Relaxed point defects in MgZnAl2Ga2Te2Se6 (C2)

Each is one defect in a periodic cell, named by the atoms that it adds and removes. Nearby atoms may have rearranged, and its site needn't be the most stable one. Unless it was free, the lattice is the bulk crystal's, which may come from another functional.

Ga in place of one Te atom (Al8Ga9Mg4Se24Te7Zn4, charge +3), relaxed in r2SCAN+rVV10:
56
Lattice="8.089 0 8.0454 8.2416 0 -8.118 0.0763 11.0412 -8.0817" pbc="T T T"
Se 8.283 9.528 -14.013
Zn 8.178 5.671 -12.162
Ga 10.384 8.736 -10.662
Se 8.218 9.59 -10.304
Se 8.338 4.16 -10.159
Se 4.276 9.75 -10.161
Se 12.458 9.727 -10.173
Te 6.332 7.185 -8.317
Mg 8.239 11.018 -8.163
Al 7.906 5.214 -8.087
Ga 10.267 7.811 -6.742
Se 4.122 9.741 -6.113
Se 12.208 9.715 -6.144
Ga 10.189 2.771 -5.984
Se 8.205 4.214 -6.006
Ga 14.278 8.332 -6.043
Ga 6.133 8.398 -6.016
Se 8.256 9.639 -5.998
Se 4.184 4.114 -5.918
Se 12.245 4.018 -5.828
Se 6.218 1.476 -4.251
Zn 12.319 0.176 -4.158
Al 8.152 0.053 -4.134
Al 4.16 5.628 -4.084
Al 12.297 5.575 -4.052
Se 2.118 6.958 -4.065
Se 10.31 7.001 -4.13
Zn 4.081 0.196 -4.048
Se 10.141 1.416 -4.003
Zn 8.126 5.727 -4.026
Se 14.204 7.033 -4.018
Se 6.077 7.093 -4.002
Ga 6.195 2.875 -2.293
Se 4.062 4.046 -2.311
Se 8.151 9.586 -2.289
Ga 14.337 2.822 -2.219
Se 12.255 4.067 -2.226
Ga 10.291 8.5 -2.163
Se 8.238 4.21 -2.11
Te 2.03 1.624 -0.174
Te 10.235 1.717 -0.238
Te 6.032 7.096 -0.206
Al 4.077 0.047 -0.051
Al 12.207 0.071 -0.082
Mg 12.244 5.399 -0.065
Al 8.16 5.555 -0.074
Mg 8.16 10.82 -0.052
Mg 4.605 4.781 0.022
Te 14.276 1.606 0.072
Te 6.06 1.733 0.056
Te 10.17 7.19 0.071
Se 8.101 4.25 1.983
Ga 10.153 2.931 2.063
Se 6.183 1.484 3.892
Al 8.169 0.108 4.005
Se 10.096 1.535 4.044

Ga in place of one Te atom (Al8Ga9Mg4Se24Te7Zn4, charge +5), loosely relaxed in r2SCAN+rVV10:
56
Lattice="8.089 0 8.0454 8.2416 0 -8.118 0.0763 11.0412 -8.0817" pbc="T T T"
Se 8.283 9.548 -14.046
Ga 10.383 8.737 -10.811
Se 8.217 9.538 -10.369
Se 8.325 4.094 -10.193
Se 4.295 9.714 -10.167
Se 12.458 9.676 -10.229
Te 6.385 7.16 -8.342
Mg 8.267 11.025 -8.307
Al 7.822 5.079 -8.117
Ga 14.397 8.201 -6.058
Se 4.153 9.723 -6.128
Se 12.324 9.794 -6.148
Ga 10.208 2.724 -6.005
Se 4.206 4.091 -5.951
Se 8.214 4.151 -6.029
Ga 6.046 8.249 -6.033
Se 8.206 9.714 -6.015
Se 12.262 3.986 -5.87
Ga 10.314 8.7 -5.596
Se 6.229 1.5 -4.256
Zn 12.318 0.161 -4.173
Al 8.149 0.056 -4.149
Al 12.403 5.519 -4.111
Al 4.135 5.578 -4.099
Zn 7.96 5.609 -4.081
Zn 16.295 5.622 -4.131
Se 2.114 6.917 -4.147
Se 10.151 1.402 -4.011
Se 10.294 6.929 -4.047
Se 14.244 7.022 -3.996
Se 6.041 7.079 -3.97
Zn 4.12 0.299 -3.916
Ga 6.197 2.875 -2.281
Se 4.051 4.019 -2.311
Se 12.218 4.074 -2.26
Se 8.136 9.573 -2.323
Ga 14.299 2.818 -2.249
Se 8.259 4.196 -2.134
Ga 10.283 8.536 -2.046
Te 10.21 1.755 -0.286
Al 12.146 0.109 -0.24
Te 2.038 1.6 -0.201
Te 6.037 7.093 -0.246
Al 4.088 0.033 -0.065
Mg 12.244 5.398 -0.092
Al 8.164 5.538 -0.094
Mg 8.142 10.827 -0.085
Te 14.237 1.582 0.04
Te 6.076 1.696 0.049
Mg 4.615 4.777 -0.004
Te 10.166 7.185 0.126
Ga 10.163 2.943 2.034
Se 8.094 4.225 1.957
Se 6.149 1.516 3.845
Se 10.102 1.553 4.028
Al 8.142 0.204 4.073

Ga in place of one Te atom (Al8Ga9Mg4Se24Te7Zn4, charge -1), loosely relaxed in r2SCAN+rVV10:
56
Lattice="8.089 0 8.0454 8.2416 0 -8.118 0.0763 11.0412 -8.0817" pbc="T T T"
Se 8.294 9.596 -13.995
Zn 8.298 5.731 -12.098
Se 8.203 9.642 -10.322
Se 4.22 9.751 -10.161
Se 12.397 9.831 -10.199
Se 8.269 4.264 -10.11
Ga 10.339 8.45 -9.935
Te 6.167 7.157 -8.252
Ga 10.452 6.766 -8.231
Mg 8.213 10.885 -8.133
Al 8.291 5.652 -8.035
Se 12.213 9.702 -6.171
Se 4.076 9.787 -6.067
Ga 10.156 2.92 -5.985
Se 8.103 4.209 -6.029
Ga 6.084 8.402 -5.998
Ga 14.278 8.394 -6.047
Se 8.242 9.546 -5.956
Se 12.349 3.957 -5.817
Se 4.125 4.091 -5.808
Se 6.202 1.488 -4.166
Se 10.316 6.991 -4.193
Zn 4.088 0.145 -4.113
Al 8.172 0.083 -4.07
Zn 12.269 0.227 -4.101
Al 12.274 5.572 -4.071
Zn 8.169 5.679 -4.06
Se 14.213 7.017 -4.059
Se 10.12 1.508 -4.025
Al 4.062 5.656 -3.985
Se 6.056 7.041 -3.997
Se 2.136 7.077 -3.969
Se 8.193 9.582 -2.252
Ga 6.179 2.888 -2.197
Ga 14.382 2.892 -2.212
Se 4.108 4.11 -2.161
Se 12.248 4.067 -2.221
Ga 10.3 8.377 -2.191
Se 8.234 4.212 -2.059
Te 2.029 1.658 -0.155
Te 10.213 1.652 -0.159
Te 6.202 7.164 -0.208
Al 12.263 0.049 -0.089
Al 4.056 0.039 -0.036
Mg 12.28 5.297 0.004
Al 8.203 5.551 -0.021
Mg 8.15 10.866 -0.041
Te 6.082 1.657 0.097
Te 14.275 1.663 0.086
Mg 4.25 5.282 0.139
Te 10.24 7.138 0.101
Se 8.095 4.263 2.033
Ga 10.11 2.903 2.113
Se 6.196 1.482 3.923
Al 8.135 0.041 3.973
Se 10.073 1.481 4.069

Ga in place of one Te atom (Al8Ga9Mg4Se24Te7Zn4, charge -3), loosely relaxed in r2SCAN+rVV10:
56
Lattice="8.089 0 8.0454 8.2416 0 -8.118 0.0763 11.0412 -8.0817" pbc="T T T"
Se 8.284 9.614 -14.066
Zn 8.367 5.675 -12.161
Se 8.254 9.527 -10.426
Se 12.395 9.729 -10.179
Se 8.307 4.287 -10.149
Se 4.216 9.728 -10.139
Ga 10.321 7.871 -9.736
Te 6.25 7.08 -8.231
Mg 8.299 10.646 -8.214
Mg 11.827 5.623 -8.138
Al 8.724 5.871 -8.123
Ga 10.308 7.607 -7.335
Se 8.184 4.253 -6.135
Ga 14.281 8.383 -6.072
Se 12.306 9.821 -6.104
Ga 10.185 2.932 -5.972
Se 12.319 4.083 -6.012
Ga 6.102 8.351 -6.012
Se 4.099 9.748 -6.046
Se 4.121 4.039 -5.888
Se 8.203 9.597 -5.876
Al 12.288 5.589 -4.167
Al 8.168 0.036 -4.069
Se 6.239 1.539 -4.136
Se 10.14 1.465 -4.055
Zn 8.18 5.626 -4.123
Se 2.175 7.027 -4.09
Se 10.308 7.002 -4.115
Se 14.246 6.994 -4.089
Zn 12.294 0.147 -4.016
Zn 4.151 0.205 -4.038
Al 4.051 5.582 -4.048
Se 6.059 6.968 -4.023
Se 12.232 4.094 -2.297
Ga 14.398 2.976 -2.241
Se 4.088 4.132 -2.151
Se 8.159 9.589 -2.22
Ga 6.164 2.905 -2.13
Se 8.228 4.211 -2.068
Ga 10.276 8.391 -2.138
Al 12.296 0.006 -0.15
Te 10.2 1.56 -0.187
Te 6.052 7.061 -0.169
Te 2.078 1.631 -0.137
Mg 12.287 5.322 -0.056
Mg 8.127 10.932 -0.059
Al 4.093 0 -0.004
Te 14.255 1.717 0.045
Al 8.13 5.555 -0.046
Te 6.173 1.532 0.086
Te 10.203 7.117 0.122
Se 8.085 4.211 1.977
Ga 10.1 2.854 2.056
Se 6.159 1.523 3.925
Al 8.082 0.088 4.024
Se 10.071 1.481 4.059

Ga in place of one Te atom (Al8Ga9Mg4Se24Te7Zn4, charge +2, atomic moments summing to 0.5 μB), relaxed in r2SCAN+rVV10:
56
Lattice="8.089 0 8.0454 8.2416 0 -8.118 0.0763 11.0412 -8.0817" pbc="T T T"
Se 8.255 9.476 -14.04
Al 8.254 11.018 -12.208
Zn 8.286 5.75 -12.085
Se 8.179 9.623 -10.269
Se 4.252 9.729 -10.177
Se 12.456 9.787 -10.154
Se 8.394 4.276 -10.063
Ga 10.365 8.567 -9.964
Te 6.31 7.188 -8.302
Al 8.201 5.48 -7.962
Ga 9.971 7.775 -7.224
Se 12.131 9.633 -6.224
Ga 14.232 8.3 -6.068
Se 8.255 9.617 -6.07
Se 4.098 9.773 -6.097
Ga 10.131 2.767 -5.979
Se 8.127 4.17 -5.996
Ga 6.09 8.406 -6.026
Se 12.195 3.995 -5.806
Se 4.153 4.169 -5.844
Se 6.217 1.402 -4.27
Se 10.302 7.004 -4.243
Zn 12.309 0.188 -4.109
Al 12.28 5.582 -4.06
Se 10.119 1.402 -4.008
Al 4.101 5.692 -4.004
Zn 8.148 5.702 -4.043
Se 14.203 7.016 -4.038
Se 6.084 7.093 -4.013
Se 2.141 7.09 -3.81
Ga 6.172 2.853 -2.351
Se 4.06 4.039 -2.284
Se 8.161 9.566 -2.31
Ga 14.421 2.89 -2.165
Se 12.293 4.069 -2.226
Ga 10.288 8.436 -2.233
Se 8.226 4.183 -2.111
Te 2 1.612 -0.178
Te 10.262 1.742 -0.195
Te 6.003 7.025 -0.212
Al 4.044 0.034 -0.062
Mg 8.158 0.03 -0.117
Al 12.254 0.085 -0.088
Al 8.169 5.542 -0.072
Mg 8.13 10.804 -0.061
Te 6.034 1.746 0.032
Mg 12.302 5.349 -0.04
Te 10.203 7.148 0.03
Te 14.3 1.65 0.119
Mg 4.784 4.582 0.067
Se 8.117 4.305 2.033
Ga 10.147 2.956 2.099
Zn 12.153 0.117 3.931
Se 6.22 1.502 3.938
Al 8.184 0.088 3.988
Se 10.11 1.505 4.047

Ga in place of one Te atom (Al8Ga9Mg4Se24Te7Zn4, charge +4, atomic moments summing to 0.6 μB), relaxed in r2SCAN+rVV10:
56
Lattice="8.089 0 8.0454 8.2416 0 -8.118 0.0763 11.0412 -8.0817" pbc="T T T"
Se 8.326 9.545 -14.056
Ga 10.4 8.754 -10.78
Se 8.225 9.548 -10.369
Se 8.332 4.117 -10.21
Se 4.271 9.693 -10.166
Se 12.482 9.699 -10.245
Te 6.338 7.125 -8.351
Mg 8.27 11.014 -8.282
Al 7.81 5.071 -8.114
Se 12.424 9.801 -6.23
Ga 14.398 8.239 -6.096
Ga 6.03 8.281 -6.053
Se 4.091 9.714 -6.145
Se 8.1 9.703 -6.056
Ga 10.214 2.74 -6.015
Se 8.22 4.161 -6.019
Se 12.27 3.988 -5.866
Se 4.193 4.076 -5.94
Ga 10.33 9.131 -5.088
Se 6.23 1.484 -4.26
Al 8.159 0.053 -4.163
Al 12.363 5.545 -4.113
Al 4.137 5.578 -4.098
Zn 8.018 5.636 -4.059
Zn 16.278 5.653 -4.136
Se 2.118 6.926 -4.11
Zn 4.142 0.215 -4.007
Se 10.152 1.411 -4.021
Se 10.28 6.877 -4.042
Se 14.229 7.04 -4.034
Se 6.042 7.063 -4.004
Ga 14.321 2.824 -2.278
Ga 6.187 2.866 -2.297
Se 4.04 4.007 -2.322
Se 12.239 4.064 -2.279
Se 8.14 9.558 -2.316
Se 8.244 4.176 -2.126
Ga 10.275 8.437 -2.063
Te 10.225 1.739 -0.271
Te 6.052 7.065 -0.262
Al 12.192 0.108 -0.222
Te 2.043 1.616 -0.215
Al 4.078 0.024 -0.078
Mg 12.218 5.359 -0.097
Al 8.17 5.517 -0.088
Mg 8.158 10.836 -0.094
Te 14.267 1.614 0.013
Te 6.073 1.693 0.028
Mg 4.626 4.754 -0.008
Te 10.166 7.157 0.159
Se 8.092 4.214 1.972
Ga 10.154 2.92 2.056
Se 6.142 1.508 3.835
Zn 4.067 0.163 3.915
Al 8.099 0.137 4.011
Se 10.092 1.485 4.009

Ga in place of one Te atom (Al8Ga9Mg4Se24Te7Zn4, charge -2, atomic moments summing to 0.4 μB), loosely relaxed in r2SCAN+rVV10:
56
Lattice="8.089 0 8.0454 8.2416 0 -8.118 0.0763 11.0412 -8.0817" pbc="T T T"
Se 8.27 9.598 -14.036
Zn 8.359 5.686 -12.143
Se 8.274 9.557 -10.366
Se 8.314 4.222 -10.168
Se 12.422 9.717 -10.181
Se 4.23 9.7 -10.14
Ga 10.39 8.087 -9.849
Mg 11.752 5.575 -8.173
Te 6.424 7.059 -8.237
Mg 8.238 10.793 -8.197
Al 8.753 5.607 -8.055
Al 4.172 11.03 -8.101
Ga 10.162 7.632 -7.379
Se 8.172 4.161 -6.075
Se 4.128 9.699 -6.082
Se 12.272 9.776 -6.124
Se 12.28 4.131 -6.013
Ga 6.165 8.35 -6.024
Ga 14.268 8.369 -6.049
Ga 10.208 2.878 -5.945
Se 4.152 4.086 -5.914
Se 8.227 9.652 -5.899
Al 8.18 0.039 -4.057
Zn 12.305 0.102 -4.065
Zn 4.128 0.164 -4.052
Se 6.226 1.504 -4.125
Al 4.069 5.614 -4.071
Zn 8.181 5.628 -4.109
Al 12.283 5.604 -4.141
Se 2.172 7.049 -4.093
Se 10.298 7.007 -4.12
Se 14.25 7.001 -4.057
Se 10.173 1.43 -4.024
Se 6.081 6.994 -4.02
Se 12.231 4.109 -2.279
Ga 14.373 2.951 -2.231
Se 4.061 4.14 -2.196
Se 8.157 9.607 -2.236
Ga 6.141 2.913 -2.144
Se 8.215 4.195 -2.071
Ga 10.263 8.399 -2.145
Te 10.213 1.602 -0.193
Te 6 7.046 -0.151
Al 12.276 0.009 -0.134
Te 2.072 1.61 -0.127
Mg 12.339 5.404 -0.072
Al 8.101 5.529 -0.047
Mg 8.125 10.907 -0.046
Te 6.113 1.606 0.105
Te 14.251 1.688 0.052
Te 10.165 7.118 0.108
Se 8.101 4.216 1.994
Ga 10.138 2.885 2.061
Se 6.144 1.514 3.93
Al 8.106 0.122 4.023
Se 10.097 1.503 4.065

Ga in place of one Mg atom (Al8Ga9Mg3Se24Te8Zn4, charge -1), loosely relaxed in r2SCAN+rVV10:
56
Lattice="8.089 0 8.0454 8.2416 0 -8.118 0.0763 11.0412 -8.0817" pbc="T T T"
Se 8.179 9.509 -13.924
Zn 8.259 5.721 -12.186
Se 8.251 9.595 -10.266
Se 8.26 4.274 -10.165
Ga 10.363 8.401 -10.246
Se 12.395 9.734 -10.177
Se 4.124 9.815 -10.12
Te 6.173 7.2 -8.256
Al 8.184 5.56 -8.109
Ga 0.956 10.579 -8.065
Mg 8.301 10.963 -8.134
Te 10.261 7.091 -7.992
Se 8.1 4.266 -6.051
Se 12.186 9.732 -6.09
Se 4.046 9.835 -6.084
Ga 14.187 8.35 -5.985
Ga 6.111 8.523 -6.028
Se 8.257 9.639 -5.967
Ga 10.157 2.943 -5.936
Se 4.198 4.091 -5.939
Se 12.312 4.052 -5.788
Se 6.219 1.488 -4.166
Se 10.357 6.977 -4.153
Al 8.129 0.017 -4.071
Zn 4.091 0.191 -4.072
Zn 12.262 0.195 -4.076
Al 4.155 5.68 -4.149
Zn 8.172 5.754 -4.083
Se 2.149 7.044 -4.14
Se 10.082 1.451 -4.037
Al 12.308 5.554 -3.971
Se 14.218 7.011 -3.973
Se 6.075 7.129 -4.042
Se 4.169 4.153 -2.349
Se 8.091 9.575 -2.31
Ga 6.217 2.89 -2.199
Se 12.279 4 -2.157
Ga 10.206 8.424 -2.239
Ga 14.407 2.792 -2.105
Se 8.244 4.239 -2.1
Te 2.213 2.183 -0.251
Te 10.367 1.637 -0.182
Mg 12.192 5.4 -0.053
Al 8.11 5.54 -0.053
Te 5.993 7.021 -0.112
Al 12.408 -0.001 -0.027
Al 3.868 0.155 -0.037
Te 14.636 1.324 0.02
Mg 3.941 5.088 0.008
Te 6.084 1.634 0.066
Te 10.107 7.186 0.069
Se 8.12 4.222 1.991
Ga 10.166 2.905 2.077
Se 6.146 1.518 3.938
Al 8.097 0.086 3.983
Se 10.059 1.522 4.062

Ga in place of one Zn atom (Al8Ga9Mg4Se24Te8Zn3, charge +1), relaxed in r2SCAN+rVV10:
56
Lattice="8.089 0 8.0454 8.2416 0 -8.118 0.0763 11.0412 -8.0817" pbc="T T T"
Se 8.328 9.577 -13.992
Zn 8.273 5.695 -12.167
Ga 10.36 8.408 -10.257
Se 8.247 9.589 -10.319
Se 8.314 4.218 -10.158
Se 4.21 9.735 -10.155
Se 12.405 9.727 -10.174
Te 6.212 7.159 -8.261
Al 8.245 5.569 -8.146
Mg 8.257 10.87 -8.121
Te 10.278 7.158 -7.971
Se 8.175 4.231 -6.051
Se 4.107 9.747 -6.067
Se 12.25 9.74 -6.113
Ga 10.238 2.842 -5.972
Ga 6.157 8.446 -6.016
Ga 14.294 8.416 -6.026
Se 4.171 4.065 -5.891
Se 12.322 4.062 -5.926
Se 8.268 9.605 -5.907
Se 6.241 1.482 -4.165
Se 10.286 7.02 -4.157
Al 8.201 0.063 -4.078
Zn 4.106 0.171 -4.079
Zn 12.299 0.164 -4.087
Al 4.106 5.582 -4.063
Al 12.295 5.579 -4.095
Ga 8.202 5.69 -4.078
Se 2.173 7.021 -4.124
Se 10.165 1.478 -3.995
Se 6.117 7.021 -4.004
Se 14.224 7.026 -4.044
Se 12.246 4.077 -2.256
Ga 6.168 2.845 -2.187
Ga 14.362 2.886 -2.201
Se 4.094 4.078 -2.224
Se 8.145 9.62 -2.242
Se 8.243 4.213 -2.118
Ga 10.244 8.441 -2.143
Te 2.052 1.641 -0.15
Te 10.23 1.647 -0.196
Te 6.135 7.156 -0.185
Al 12.255 0.025 -0.064
Al 4.087 0.024 -0.031
Mg 4.086 5.338 -0.012
Mg 12.249 5.339 -0.048
Al 8.17 5.569 -0.03
Mg 8.156 10.869 -0.02
Te 6.116 1.642 0.111
Te 14.274 1.649 0.08
Te 10.197 7.161 0.11
Se 8.107 4.227 1.983
Ga 10.141 2.88 2.086
Se 6.16 1.509 3.931
Al 8.125 0.107 4.002
Se 10.09 1.511 4.075

Ga in place of one Zn atom (Al8Ga9Mg4Se24Te8Zn3, charge -1), relaxed in r2SCAN+rVV10:
56
Lattice="8.089 0 8.0454 8.2416 0 -8.118 0.0763 11.0412 -8.0817" pbc="T T T"
Se 8.346 9.649 -14.001
Zn 8.321 5.642 -12.182
Ga 10.32 8.408 -10.285
Se 8.233 9.644 -10.326
Se 8.315 4.172 -10.206
Se 12.356 9.742 -10.187
Se 4.331 9.778 -10.074
Al 8.226 5.475 -8.167
Te 6.186 7.103 -8.242
Mg 8.21 10.855 -8.087
Te 10.213 7.153 -8.015
Se 8.141 4.158 -6.192
Se 3.991 9.742 -6.082
Se 12.321 9.766 -6.126
Ga 10.2 2.926 -6.045
Ga 5.987 8.351 -5.954
Ga 14.348 8.413 -5.994
Se 4.141 4.049 -5.857
Se 12.333 4.108 -5.933
Se 8.137 9.523 -5.91
Se 10.818 7.354 -4.285
Se 2.068 7.036 -4.155
Al 8.19 0.131 -4.079
Zn 12.227 0.156 -4.119
Se 6.217 1.525 -4.117
Al 4.006 5.621 -4.054
Al 12.435 5.666 -4.099
Ga 8.32 5.976 -4.055
Zn 4.14 0.142 -4.044
Se 10.149 1.544 -4.045
Se 14.413 7.02 -4.021
Se 5.752 7.169 -3.916
Se 12.265 4.087 -2.302
Ga 14.356 2.868 -2.23
Se 4.036 4.09 -2.205
Ga 10.436 8.392 -2.194
Se 8.267 9.533 -2.237
Ga 6.147 2.876 -2.099
Se 8.186 4.104 -1.963
Te 2.076 1.646 -0.185
Te 10.225 1.602 -0.175
Al 12.268 0.019 -0.076
Te 6.163 7.147 -0.143
Mg 8.187 10.875 -0.069
Al 4.08 0.042 0.015
Mg 12.242 5.27 -0.046
Mg 4.066 5.382 -0.012
Al 8.14 5.456 -0.021
Te 10.184 7.077 0.048
Te 14.279 1.636 0.056
Te 6.09 1.637 0.185
Se 8.098 4.17 2.027
Ga 10.134 2.847 2.094
Se 6.152 1.428 3.946
Al 8.111 0.006 4.005
Se 10.073 1.423 4.047

Ga in place of one Al atom (Al7Ga9Mg4Se24Te8Zn4, charge -2), relaxed in r2SCAN+rVV10:
56
Lattice="8.089 0 8.0454 8.2416 0 -8.118 0.0763 11.0412 -8.0817" pbc="T T T"
Se 8.356 9.642 -14.015
Ga 10.373 8.511 -10.492
Se 8.201 9.635 -10.481
Se 12.449 9.766 -10.475
Se 8.175 4.048 -10.188
Se 4.221 9.702 -10.108
Te 6.607 7.047 -8.193
Al 12.08 10.608 -8.189
Ga 8.947 5.408 -8.057
Mg 4.363 5.458 -8.123
Mg 11.813 5.655 -8.129
Mg 8.275 10.641 -8.141
Mg 16.34 10.944 -8.145
Al 4.121 11.025 -8.097
Te 10.534 8.156 -7.971
Se 4.092 9.656 -6.123
Se 8.08 4.096 -5.985
Se 12.227 4.207 -6.016
Ga 6.159 8.332 -6.007
Ga 10.157 2.927 -5.942
Se 4.148 4.074 -5.945
Ga 14.354 8.394 -5.941
Se 8.177 9.653 -5.797
Se 12.432 9.836 -5.847
Se 10.261 7.012 -4.176
Al 8.192 0.182 -4.135
Se 6.239 1.632 -4.092
Zn 16.275 5.491 -4.073
Al 4.099 5.551 -4.066
Zn 8.162 5.609 -4.085
Al 12.246 5.616 -4.093
Se 2.069 6.865 -4.132
Se 10.215 1.498 -4.022
Se 6.049 6.975 -3.989
Se 14.253 6.964 -3.987
Zn 4.19 0.268 -3.899
Ga 14.227 2.829 -2.186
Se 12.149 4.117 -2.238
Ga 10.238 8.42 -2.206
Se 8.146 9.647 -2.213
Ga 6.179 2.941 -2.051
Se 4.073 4.168 -2.126
Se 8.237 4.225 -2.013
Te 10.189 1.49 -0.205
Te 2.046 1.644 -0.115
Te 6.081 7.1 -0.082
Te 14.023 1.424 -0.003
Al 8.173 5.565 -0.009
Te 6.128 1.51 0.112
Te 10.237 7.151 0.068
Se 8.118 4.164 1.949
Ga 10.154 2.816 2.028
Zn 4.097 0.204 3.834
Se 6.138 1.578 3.864
Al 8.089 0.172 4.056
Se 10.1 1.533 4.083

Ga in place of one Al atom (Al7Ga9Mg4Se24Te8Zn4, charge -1, atomic moments summing to 0.6 μB), relaxed in r2SCAN+rVV10:
56
Lattice="8.089 0 8.0454 8.2416 0 -8.118 0.0763 11.0412 -8.0817" pbc="T T T"
Se 8.309 9.618 -13.997
Zn 8.256 5.673 -12.188
Se 8.282 4.168 -10.307
Ga 10.361 8.411 -10.252
Se 8.248 9.608 -10.342
Se 12.409 9.741 -10.2
Se 4.212 9.741 -10.13
Te 6.295 7.128 -8.265
Ga 8.383 5.434 -8.073
Mg 8.231 10.841 -8.116
Te 10.314 7.308 -7.947
Se 4.081 9.733 -6.084
Se 12.286 9.768 -6.108
Ga 6.114 8.374 -6.014
Ga 14.3 8.404 -6.026
Ga 10.163 2.909 -5.941
Se 4.143 4.089 -5.891
Se 8.106 4.143 -5.881
Se 12.287 4.102 -5.937
Se 8.214 9.598 -5.899
Se 10.298 7.029 -4.154
Al 8.202 0.105 -4.076
Zn 12.3 0.14 -4.112
Zn 4.132 0.161 -4.055
Se 6.226 1.503 -4.142
Al 4.108 5.619 -4.055
Al 12.27 5.626 -4.101
Se 2.139 7.02 -4.119
Se 10.187 1.472 -3.996
Zn 8.182 5.682 -4.026
Se 6.061 7.037 -3.989
Se 14.235 7.038 -4.038
Ga 14.347 2.909 -2.283
Se 12.225 4.097 -2.273
Ga 6.196 2.893 -2.165
Se 4.087 4.097 -2.215
Ga 10.276 8.403 -2.171
Se 8.176 9.613 -2.233
Se 8.235 4.203 -2.047
Te 10.208 1.622 -0.193
Te 6.158 7.141 -0.176
Al 12.247 0.015 -0.086
Te 2.035 1.669 -0.13
Mg 12.299 5.37 -0.059
Al 4.051 0.029 -0.02
Te 14.253 1.664 0.02
Mg 4.026 5.407 -0.019
Al 8.186 5.524 -0.028
Mg 8.149 10.901 -0.034
Te 6.099 1.623 0.103
Te 10.206 7.15 0.101
Se 8.094 4.209 1.984
Ga 10.13 2.879 2.089
Se 6.139 1.474 3.894
Al 8.113 0.093 4.004
Se 10.092 1.487 4.069

Al in place of one Se atom (Al9Ga8Mg4Se23Te8Zn4, charge +1), relaxed in r2SCAN+rVV10:
56
Lattice="8.089 0 8.0454 8.2416 0 -8.118 0.0763 11.0412 -8.0817" pbc="T T T"
Se 8.465 9.702 -14.041
Se 8.208 9.545 -10.421
Ga 10.364 8.367 -10.301
Se 4.16 9.688 -10.321
Se 8.236 4.173 -10.186
Se 12.393 9.69 -10.25
Te 6.197 7.067 -8.36
Al 8.294 5.498 -8.16
Mg 8.242 10.806 -8.172
Al 12.332 11.036 -8.216
Al 4.212 11.038 -8.142
Te 10.266 7.146 -8.027
Se 12.273 9.778 -6.18
Se 8.203 4.179 -6.137
Se 4.086 9.708 -6.14
Ga 10.324 2.944 -5.987
Ga 6.135 8.433 -6.045
Se 8.253 9.568 -5.955
Se 4.154 4.015 -5.89
Se 12.384 4.207 -5.801
Ga 14.416 8.576 -5.573
Se 6.251 1.514 -4.157
Se 2.249 7.032 -4.212
Se 10.204 7 -4.216
Al 8.251 0.142 -4.143
Zn 12.254 0.152 -4.146
Zn 0.632 5.296 -4.069
Al 4.188 5.581 -4.083
Zn 8.163 5.644 -4.118
Se 6.103 7.019 -4.083
Se 10.198 1.55 -4.006
Al 12.227 5.694 -3.837
Al 13.747 7.781 -3.235
Ga 14.259 2.833 -2.252
Ga 10.12 8.344 -2.253
Se 8.091 9.632 -2.251
Ga 6.191 2.89 -2.173
Se 12.118 3.936 -2.217
Se 4.115 4.144 -2.188
Se 8.196 4.253 -2.06
Te 10.202 1.583 -0.266
Te 2.151 1.667 -0.178
Mg 12.189 5.245 -0.064
Mg 8.198 10.943 -0.069
Te 14.258 1.634 0.036
Al 8.131 5.594 -0.027
Te 10.204 7.153 0.047
Te 6.133 1.606 0.091
Mg 4.17 5.394 0.063
Te 6.168 7.241 0.178
Ga 10.131 2.805 2.013
Se 8.089 4.155 1.966
Zn 12.181 0.249 3.789
Se 6.129 1.48 3.873
Al 8.092 0.072 3.963
Se 10.053 1.504 4.042

Al in place of one Se atom (Al9Ga8Mg4Se23Te8Zn4, charge +3), loosely relaxed in r2SCAN+rVV10:
56
Lattice="8.089 0 8.0454 8.2416 0 -8.118 0.0763 11.0412 -8.0817" pbc="T T T"
Se 8.324 9.608 -13.903
Al 6.19 8.399 -10.85
Ga 10.418 8.314 -10.289
Se 8.26 9.694 -10.326
Se 4.199 9.791 -10.251
Se 8.33 4.122 -10.19
Se 12.399 9.679 -10.23
Te 6.201 7.086 -8.41
Al 8.305 5.475 -8.207
Al 12.346 10.987 -8.167
Mg 8.243 10.983 -8.063
Te 10.236 7.161 -8.006
Se 8.153 4.195 -6.165
Ga 10.152 2.774 -6.129
Ga 6.159 8.506 -6.062
Se 4.091 9.726 -6.123
Se 12.243 9.742 -6.082
Se 12.295 3.965 -5.983
Se 8.303 9.57 -5.978
Se 4.195 4.042 -5.928
Ga 14.284 8.435 -5.474
Se 10.28 7.026 -4.264
Al 8.209 0.211 -4.151
Zn 4.089 0.313 -4.242
Se 6.233 1.572 -4.174
Se 2.226 7.056 -4.226
Zn 12.268 0.145 -4.123
Al 11.709 5.188 -4.108
Zn 0.644 5.284 -4.079
Al 4.184 5.605 -4.122
Zn 8.138 5.66 -4.149
Se 6.11 7.046 -4.136
Se 10.189 1.553 -4.045
Ga 14.402 2.736 -2.257
Se 8.148 9.55 -2.304
Ga 6.181 2.942 -2.19
Se 12.332 4.056 -2.219
Se 4.088 4.154 -2.238
Ga 10.206 8.33 -2.223
Se 8.2 4.3 -2.074
Te 2.015 1.51 -0.259
Te 10.283 1.62 -0.312
Al 4.127 0.056 -0.005
Te 14.286 1.57 0.045
Mg 12.136 5.326 -0.044
Mg 4.102 5.388 -0.01
Al 8.127 5.596 -0.014
Mg 8.109 10.713 -0.031
Te 6.095 1.702 0.093
Te 10.174 7.208 0.085
Te 6.116 7.202 0.273
Ga 10.175 2.827 1.979
Se 8.114 4.147 1.957
Se 6.159 1.444 3.857
Al 8.139 0.056 3.955
Se 10.058 1.539 4.019
